Relaxed surfaces of ZnBeS2 (Pmn21)

Miller indices refer to the conventional cell with roughly a = 3.6 Å, b = 7.3 Å, c = 5.1 Å. A slab's termination, or an adsorbate's site, needn't be the most stable one. Unless it was free, the lattice is the bulk crystal's, which may come from another functional.

A (100) slab (6 Be, 12 S and 6 Zn atoms), relaxed in r2SCAN:
24
Lattice="5.1259 0 0 0 7.2772 0 0 0 22.9751" pbc="T T F"
S 3.688 6.208 6.737
S 3.936 2.876 7.006
Zn 2.838 0.934 7.31
Be 2.834 4.513 7.439
Zn 5.033 6.28 8.622
S 1.073 1.006 8.741
Be 5.081 2.791 8.758
S 1.324 4.436 8.839
S 3.665 6.254 10.538
Zn 2.487 0.978 10.605
S 3.897 2.846 10.586
Be 2.526 4.489 10.626
Be 5.089 2.788 12.349
S 1.102 1.023 12.437
S 1.334 4.431 12.39
Zn 5.05 6.299 12.37
S 3.887 2.841 14.136
Be 2.518 4.487 14.217
S 3.636 6.271 14.234
Zn 2.47 0.997 14.353
Be 0.271 2.764 15.536
Zn 0.275 6.343 15.665
S 1.373 4.402 15.969
S 1.125 1.069 16.238

A (010) slab (4 Be, 8 S and 4 Zn atoms), relaxed in r2SCAN:
16
Lattice="3.614 0 0 0 5.1259 0 0 0 26.5023" pbc="T T F"
S 0 1.075 6.849
Zn 1.807 2.278 7.363
Be 0 0.081 8.685
S 1.807 4.009 8.838
S 0 1.439 10.372
Be 1.807 2.639 10.473
Zn 0 0.055 12.239
S 1.807 3.752 12.237
S 0 1.19 14.265
Zn 1.807 2.618 14.264
Be 0 0.076 16.029
S 1.807 4.002 16.13
S 0 1.446 17.664
Be 1.807 2.644 17.817
Zn 0 4.841 19.139
S 1.807 3.638 19.653

A (122) slab (12 Be, 24 S and 12 Zn atoms), relaxed in r2SCAN with the first 16 atoms held:
48
Lattice="8.8612 0 0 -2.9652 8.3929 0 0 0 23.3077" pbc="T T F"
S 0.648 6.521 10.595
S 0.657 0.428 10.711
Be 5.914 4.396 10.733
Zn 2.947 6.488 10.713
Zn 2.956 0.343 10.799
Be 0.01 2.422 10.804
S 3.753 4.306 10.769
S 6.709 2.435 10.9
S 6.561 5.48 12.408
Be 2.966 3.354 12.545
Zn 0 5.447 12.526
S 3.605 7.78 12.524
Be 5.923 1.38 12.617
S 0.805 3.265 12.582
Zn 5.904 7.695 12.612
S 3.761 1.393 12.712
S 0.692 0.223 6.784
S 6.545 2.554 6.921
S 0.753 6.288 7.131
S 3.671 4.445 7.268
Zn -0.151 8.33 7.433
Zn -0.154 2.2 7.451
Be 5.678 4.231 7.614
Be 2.721 6.197 7.602
S 3.625 7.596 8.766
Zn 5.936 7.6 8.765
Zn 5.945 1.446 8.868
S 3.642 1.467 8.901
Be -0.002 5.427 8.893
Be 2.946 3.448 8.966
S 6.687 5.385 8.976
S 0.789 3.47 9.108
S 3.589 4.45 14.243
Be 0.036 2.327 14.426
S 6.745 2.29 14.354
Zn 5.886 4.477 14.411
S 0.659 6.705 14.374
Be 3.036 0.325 14.472
S 0.862 0.354 14.51
Zn 2.961 6.667 14.478
Be 5.845 1.054 15.722
Zn 2.75 3.045 15.81
Be 5.752 7.477 15.785
Zn -0.289 5.28 15.856
S 3.87 1.145 16.218
S 0.558 3.241 16.243
S 6.422 5.652 16.34
S 3.821 7.767 16.316
